Relaxed surfaces of PrBiOSe2 (P4/nmm)

Miller indices refer to the conventional cell with roughly a = 4.1 Å, c = 15.0 Å. A slab's termination, or an adsorbate's site, needn't be the most stable one. Unless it was free, the lattice is the bulk crystal's, which may come from another functional.

A (001) slab (2 Bi, 2 O, 2 Pr and 4 Se atoms), relaxed in PBEsol:
10
Lattice="4.1107 0 0 0 4.1107 0 0 0 27.3332" pbc="T T F"
Se 1.028 1.028 7.872
Bi 3.083 3.083 8.38
Se 3.083 3.083 11
Pr 1.028 1.028 12.485
O 3.083 1.028 13.667
O 1.028 3.083 13.667
Pr 3.083 3.083 14.849
Se 1.028 1.028 16.333
Bi 1.028 1.028 18.953
Se 3.083 3.083 19.461

A (001) slab with CO added as an adsorbate (4 Bi, 1 C, 5 O, 4 Pr and 8 Se atoms), relaxed in PBEsol with the first 14 atoms held:
22
Lattice="4.1107 4.1107 0 -4.1107 4.1107 0 0 0 27.3332" pbc="T T F"
Se 1.028 1.028 6.622
Se 1.028 5.138 6.622
Bi -1.028 3.083 7.13
Bi 3.083 3.083 7.13
Se -1.028 3.083 9.75
Se 3.083 3.083 9.75
Pr 1.028 1.028 11.235
Pr 1.028 5.138 11.235
O -1.028 1.028 12.417
O -3.083 3.083 12.417
O 1.028 3.083 12.417
O -1.028 5.138 12.417
Pr -1.028 3.083 13.599
Pr 3.083 3.083 13.599
Se 1.028 1.028 15.076
Se 1.028 5.138 15.078
Bi 1.031 1.031 17.688
Bi 1.032 5.142 17.698
Se -1.027 3.08 18.085
Se -1.019 7.191 18.086
C 1.056 6.022 20.852
O 1.067 6.707 21.756

A (001) slab (2 Bi, 2 O, 2 Pr and 4 Se atoms), relaxed in PBEsol:
10
Lattice="4.101 0 0 0 4.101 0 0 0 27.2941" pbc="T T F"
Se 1.025 1.025 7.833
Bi 3.076 3.076 8.352
Se 3.076 3.076 10.973
Pr 1.025 1.025 12.462
O 3.076 1.025 13.647
O 1.025 3.076 13.647
Pr 3.076 3.076 14.832
Se 1.025 1.025 16.321
Bi 1.025 1.025 18.942
Se 3.076 3.076 19.461

A (001) slab with CO added as an adsorbate (4 Bi, 1 C, 5 O, 4 Pr and 8 Se atoms), relaxed in PBEsol with the first 14 atoms held:
22
Lattice="4.101 4.101 0 -4.101 4.101 0 0 0 27.2941" pbc="T T F"
Se 1.025 1.025 6.583
Se 1.025 5.126 6.583
Bi -1.025 3.076 7.102
Bi 3.076 3.076 7.102
Se -1.025 3.076 9.723
Se 3.076 3.076 9.723
Pr 1.025 1.025 11.212
Pr 1.025 5.126 11.212
O -1.025 1.025 12.397
O -3.076 3.076 12.397
O 1.025 3.076 12.397
O -1.025 5.126 12.397
Pr -1.025 3.076 13.582
Pr 3.076 3.076 13.582
Se -3.076 5.124 15.068
Se 1.025 5.124 15.064
Bi -3.076 5.12 17.681
Bi 1.025 5.118 17.685
Se -1.03 3.063 18.091
Se -1.021 7.165 18.093
C 1.115 5.674 20.885
O 1.177 6.184 21.895
